Relaxed structures: P21/m ZrTe3(001) on P63/mmc BaAgP(11-20)

6 cells of ZrTe3(001) on 2 of BaAgP(11-20), with [010] along [1-100]; the film is strained by −0.1% and −2.2% in the plane and +1.1% along its normal. The learned potential PET-MAD placed the film on the substrate, for up to three pairs of terminations. DFT then relaxed up to 6 Å on each side of the interface, with the rest of the substrate held and the rest of the film rigid, and the same atoms of each slab alone.

The interface (40 Ag, 40 Ba, 40 P, 72 Te and 24 Zr atoms), relaxed in r2SCAN+rVV10:
216
Lattice="7.7661 0 0 0 17.7294 0 0 0 53.76" pbc="T T F"
Ba 3.886 0.001 6.935
Ba 3.882 4.432 6.935
Ba 3.886 8.866 6.935
Ba 3.882 13.297 6.935
P 6.258 2.217 6.97
P 1.51 6.65 6.973
P 6.258 11.082 6.97
P 1.51 15.515 6.973
Ag 0.922 2.214 7.23
Ag 6.843 6.64 7.231
Ag 0.922 11.079 7.23
Ag 6.843 15.504 7.231
P 2.619 2.22 9.137
P 5.149 6.652 9.136
P 2.619 11.085 9.137
P 5.149 15.517 9.136
Ag 5.209 2.216 9.249
Ba 7.764 4.43 9.249
Ba 0 8.863 9.243
Ag 5.209 11.081 9.249
Ba 7.764 13.294 9.249
Ba 0 17.727 9.243
Ag 2.56 6.647 9.252
Ag 2.56 15.511 9.252
Ba 3.883 0 11.459
Ag 1.294 2.216 11.459
P 6.472 2.216 11.459
Ba 3.883 4.432 11.459
P 1.294 6.649 11.459
Ag 6.472 6.649 11.459
Ba 3.883 8.865 11.459
Ag 1.294 11.081 11.459
P 6.472 11.081 11.459
Ba 3.883 13.297 11.459
P 1.294 15.513 11.459
Ag 6.472 15.513 11.459
Ba 0 0 13.701
P 2.589 2.216 13.701
Ag 5.177 2.216 13.701
Ba 0 4.432 13.701
Ag 2.589 6.649 13.701
P 5.177 6.649 13.701
Ba 0 8.865 13.701
P 2.589 11.081 13.701
Ag 5.177 11.081 13.701
Ba 0 13.297 13.701
Ag 2.589 15.513 13.701
P 5.177 15.513 13.701
Ba 3.883 0 15.943
Ag 1.294 2.216 15.943
P 6.472 2.216 15.943
Ba 3.883 4.432 15.943
P 1.294 6.649 15.943
Ag 6.472 6.649 15.943
Ba 3.883 8.865 15.943
Ag 1.294 11.081 15.943
P 6.472 11.081 15.943
Ba 3.883 13.297 15.943
P 1.294 15.513 15.943
Ag 6.472 15.513 15.943
Ba 0 0 18.185
P 2.589 2.216 18.185
Ag 5.177 2.216 18.185
Ba 0 4.432 18.185
Ag 2.589 6.649 18.185
P 5.177 6.649 18.185
Ba 0 8.865 18.185
P 2.589 11.081 18.185
Ag 5.177 11.081 18.185
Ba 0 13.297 18.185
Ag 2.589 15.513 18.185
P 5.177 15.513 18.185
Ba 3.883 0 20.427
Ag 1.294 2.216 20.427
P 6.472 2.216 20.427
Ba 3.883 4.432 20.427
P 1.294 6.649 20.427
Ag 6.472 6.649 20.427
Ba 3.883 8.865 20.427
Ag 1.294 11.081 20.427
P 6.472 11.081 20.427
Ba 3.883 13.297 20.427
P 1.294 15.513 20.427
Ag 6.472 15.513 20.427
P 5.176 6.649 22.604
P 5.181 15.514 22.605
Ba 0.007 0.005 22.664
P 2.593 2.215 22.691
Ag 5.182 2.219 22.679
Ba 0.008 4.427 22.658
Ag 2.584 6.649 22.677
Ba 0.008 8.871 22.658
P 2.593 11.084 22.691
Ag 5.182 11.08 22.678
Ba 0.007 13.294 22.664
Ag 2.583 15.514 22.679
Ag 6.567 6.651 24.715
Ag 6.562 15.514 24.734
Ag 1.24 2.214 24.868
P 6.464 2.224 24.935
Ba 3.883 4.47 24.939
Ba 3.882 8.831 24.936
Ag 1.24 11.085 24.869
P 6.464 11.076 24.934
Ba 3.896 13.341 24.924
Ba 3.895 17.687 24.924
P 1.326 6.65 24.957
P 1.324 15.514 24.968
P 5.309 6.654 26.808
P 5.326 15.514 26.859
P 2.575 2.18 27.054
Ag 5.054 2.192 27.052
P 2.575 11.117 27.054
Ag 5.054 11.106 27.051
Ag 2.845 15.515 27.145
Ba 7.713 4.471 27.162
Ag 2.812 6.652 27.165
Ba 7.713 8.829 27.164
Ba 7.736 13.314 27.177
Ba 7.736 17.715 27.178
Te 2.109 2.209 29.659
Te 5.958 2.188 29.73
Te 2.152 5.207 29.727
Te 2.152 8.082 29.728
Te 2.108 11.08 29.657
Te 5.958 11.103 29.728
Te 2.126 14.06 29.795
Te 2.126 16.96 29.794
Te 5.929 5.205 29.907
Te 5.929 8.082 29.908
Te 5.917 14.063 29.916
Te 5.918 16.957 29.914
Zr 0.136 0.697 31.467
Zr 4.035 0.729 31.489
Zr 0.166 6.642 31.483
Zr 0.137 12.592 31.466
Zr 4.034 12.56 31.489
Zr 4.037 6.643 31.552
Te 0.172 3.674 32.6
Te 4.021 3.676 32.627
Te 0.172 9.62 32.6
Te 4.021 9.618 32.626
Te 0.154 15.512 32.632
Te 4.024 15.512 32.649
Te 2.08 0.72 33.682
Te 5.976 0.736 33.695
Te 2.078 6.643 33.715
Te 5.993 6.643 33.72
Te 2.079 12.568 33.682
Te 5.976 12.551 33.694
Zr 2.092 3.691 34.842
Zr 5.975 3.691 34.842
Zr 2.092 9.601 34.842
Zr 5.975 9.601 34.842
Zr 2.092 15.51 34.842
Zr 5.975 15.51 34.842
Te 0.155 2.264 36.536
Te 4.038 2.264 36.536
Te 0.155 8.174 36.536
Te 4.038 8.174 36.536
Te 0.155 14.084 36.536
Te 4.038 14.084 36.536
Te 0.146 5.076 36.588
Te 4.029 5.076 36.588
Te 0.146 10.986 36.588
Te 4.029 10.986 36.588
Te 0.146 16.895 36.588
Te 4.029 16.895 36.588
Te 2.088 0.741 39.934
Te 5.971 0.741 39.934
Te 2.088 6.65 39.934
Te 5.971 6.65 39.934
Te 2.088 12.56 39.934
Te 5.971 12.56 39.934
Te 2.094 3.532 40.007
Te 5.977 3.532 40.007
Te 2.094 9.442 40.007
Te 5.977 9.442 40.007
Te 2.094 15.352 40.007
Te 5.977 15.352 40.007
Zr 0.15 2.107 41.699
Zr 4.033 2.107 41.699
Zr 0.15 8.017 41.699
Zr 4.033 8.017 41.699
Zr 0.15 13.927 41.699
Zr 4.033 13.927 41.699
Te 0.151 5.071 42.841
Te 4.034 5.071 42.841
Te 0.151 10.98 42.841
Te 4.034 10.98 42.841
Te 0.151 16.89 42.841
Te 4.034 16.89 42.841
Te 2.092 2.111 43.913
Te 5.975 2.111 43.913
Te 2.092 8.021 43.913
Te 5.975 8.021 43.913
Te 2.092 13.931 43.913
Te 5.975 13.931 43.913
Zr 2.093 5.074 45.069
Zr 5.976 5.074 45.069
Zr 2.093 10.983 45.069
Zr 5.976 10.983 45.069
Zr 2.093 16.893 45.069
Zr 5.976 16.893 45.069
Te 0.148 0.565 46.782
Te 4.031 0.565 46.782
Te 0.155 3.657 46.769
Te 4.038 3.657 46.769
Te 0.148 6.475 46.782
Te 4.031 6.475 46.782
Te 0.155 9.567 46.769
Te 4.038 9.567 46.769
Te 0.148 12.385 46.782
Te 4.031 12.385 46.782
Te 0.155 15.477 46.769
Te 4.038 15.477 46.769

The strained slab of P21/m ZrTe3(001) alone (72 Te and 24 Zr atoms), relaxed in r2SCAN+rVV10:
96
Lattice="7.7661 0 0 0 17.7294 0 0 0 30.24" pbc="T T F"
Te 2.124 2.112 6.614
Te 6.007 2.111 6.613
Te 2.125 5.27 6.602
Te 6.008 5.269 6.603
Te 2.124 8.022 6.614
Te 6.007 8.021 6.613
Te 2.125 11.18 6.602
Te 6.008 11.179 6.603
Te 2.124 13.932 6.614
Te 6.007 13.931 6.613
Te 2.125 17.09 6.602
Te 6.008 17.089 6.603
Zr 0.183 0.732 8.364
Zr 4.066 0.732 8.364
Zr 0.183 6.641 8.364
Zr 4.066 6.641 8.364
Zr 0.183 12.551 8.364
Zr 4.066 12.551 8.364
Te 0.183 3.689 9.475
Te 4.066 3.689 9.475
Te 0.183 9.599 9.475
Te 4.066 9.599 9.475
Te 0.183 15.509 9.475
Te 4.066 15.509 9.475
Te 2.124 0.73 10.574
Te 6.007 0.73 10.574
Te 2.124 6.64 10.574
Te 6.007 6.64 10.574
Te 2.124 12.55 10.574
Te 6.007 12.55 10.574
Zr 2.124 3.688 11.695
Zr 6.007 3.688 11.695
Zr 2.124 9.598 11.695
Zr 6.007 9.598 11.695
Zr 2.124 15.508 11.695
Zr 6.007 15.508 11.695
Te 0.187 2.262 13.39
Te 4.07 2.262 13.39
Te 0.178 5.073 13.441
Te 4.061 5.073 13.441
Te 0.187 8.172 13.39
Te 4.07 8.172 13.39
Te 0.178 10.983 13.441
Te 4.061 10.983 13.441
Te 0.187 14.082 13.39
Te 4.07 14.082 13.39
Te 0.178 16.893 13.441
Te 4.061 16.893 13.441
Te 2.12 0.738 16.787
Te 6.003 0.738 16.787
Te 2.12 6.648 16.787
Te 6.003 6.648 16.787
Te 2.12 12.557 16.787
Te 6.003 12.557 16.787
Te 2.126 3.53 16.86
Te 6.009 3.53 16.86
Te 2.126 9.44 16.86
Te 6.009 9.44 16.86
Te 2.126 15.349 16.86
Te 6.009 15.349 16.86
Zr 0.182 2.105 18.553
Zr 4.065 2.105 18.553
Zr 0.182 8.015 18.553
Zr 4.065 8.015 18.553
Zr 0.182 13.925 18.553
Zr 4.065 13.925 18.553
Te 0.183 5.068 19.694
Te 4.066 5.068 19.694
Te 0.183 10.978 19.694
Te 4.066 10.978 19.694
Te 0.183 16.888 19.694
Te 4.066 16.888 19.694
Te 2.124 2.109 20.767
Te 6.007 2.109 20.767
Te 2.124 8.019 20.767
Te 6.007 8.019 20.767
Te 2.124 13.928 20.767
Te 6.007 13.928 20.767
Zr 2.125 5.071 21.923
Zr 6.008 5.071 21.923
Zr 2.125 10.981 21.923
Zr 6.008 10.981 21.923
Zr 2.125 16.891 21.923
Zr 6.008 16.891 21.923
Te 0.18 0.562 23.636
Te 4.063 0.562 23.636
Te 0.187 3.654 23.622
Te 4.07 3.654 23.622
Te 0.18 6.472 23.636
Te 4.063 6.472 23.636
Te 0.187 9.564 23.622
Te 4.07 9.564 23.622
Te 0.18 12.382 23.636
Te 4.063 12.382 23.636
Te 0.187 15.474 23.622
Te 4.07 15.474 23.622
